Relaxed structures: NiTa2S6

Sheets with different numbers of layers were taken from layered NiTa2S6, stacked as in the bulk. Each sheet stands free in vacuum, and its atoms and in-plane lattice relaxed.

NiTa2S6 (C2/m), relaxed in rVV10:
{"group": "C2/m", "cell": {"a": 11.956, "b": 3.315, "c": 10.003, "beta": 117.59}, "sites": [["Ni", "2a", 0, 0, 0], ["S", "4i", 0.0064, 0, 0.2265], ["S", "4i", 0.1571, 0.5, 0.5382], ["S", "4i", 0.2094, 0, 0.1192], ["Ta", "4i", 0.1826, 0.5, 0.2897]]}

A sheet of NiTa2S6 (C2/m), 1 layer, relaxed in r2SCAN+D3(BJ):
9
Lattice="8.971 -0.0085 0 -0.5958 3.2232 0 0 0 16.5416" pbc="T T F"
S 1.276 0.236 6.508
S 4.208 0.778 6.968
S 6.594 2.885 7.038
Ta 2.277 2.088 7.815
Ni 0 0 8.271
Ta 6.098 1.127 8.727
S 1.781 0.329 9.504
S 4.167 2.437 9.574
S 7.099 2.979 10.034

A sheet of NiTa2S6 (C2/m), 1 layer, relaxed in rVV10:
9
Lattice="9.0765 -0.0048 0 -0.6014 3.2538 0 0 0 16.5416" pbc="T T F"
S 1.291 0.239 6.476
S 4.256 0.787 6.946
S 6.67 2.915 7.017
Ta 2.299 2.107 7.808
Ni 0 0 8.271
Ta 6.176 1.142 8.734
S 1.805 0.334 9.524
S 4.219 2.462 9.595
S 7.184 3.01 10.066

A sheet of NiTa2S6 (C2/m), 2 layers, relaxed in r2SCAN+D3(BJ):
18
Lattice="8.983 -0.0063 0 -0.5958 3.2232 0 0 0 22.4521" pbc="T T F"
S 1.278 0.236 6.525
S 4.209 0.778 6.971
S 6.61 2.889 7.041
Ta 2.283 2.089 7.827
Ni 0 0 8.285
Ta 6.1 1.128 8.724
S 1.786 0.33 9.517
S 4.175 2.438 9.575
S 7.094 2.978 10.028
S 0.127 1.69 12.424
S 6.031 1.115 12.935
S 3.046 2.23 12.877
Ta 1.716 0.317 13.728
Ni 7.816 1.445 14.167
Ta 4.938 2.579 14.625
S 0.611 1.78 15.411
S 3.608 0.667 15.481
S 6.538 1.209 15.927

A sheet of NiTa2S6 (C2/m), 2 layers, relaxed in rVV10:
18
Lattice="9.0954 -0.0027 0 -0.6019 3.2564 0 0 0 22.4521" pbc="T T F"
S 1.298 0.24 6.472
S 4.263 0.788 6.929
S 6.694 2.921 6.998
Ta 2.309 2.111 7.799
Ni 0.003 0.001 8.264
Ta 6.185 1.143 8.708
S 1.813 0.335 9.516
S 4.232 2.466 9.578
S 7.185 3.012 10.038
S 0.129 1.708 12.414
S 6.102 1.128 12.936
S 3.082 2.253 12.874
Ta 1.73 0.32 13.744
Ni 7.912 1.462 14.189
Ta 5.004 2.609 14.653
S 3.653 0.675 15.523
S 0.619 1.798 15.454
S 6.618 1.223 15.98
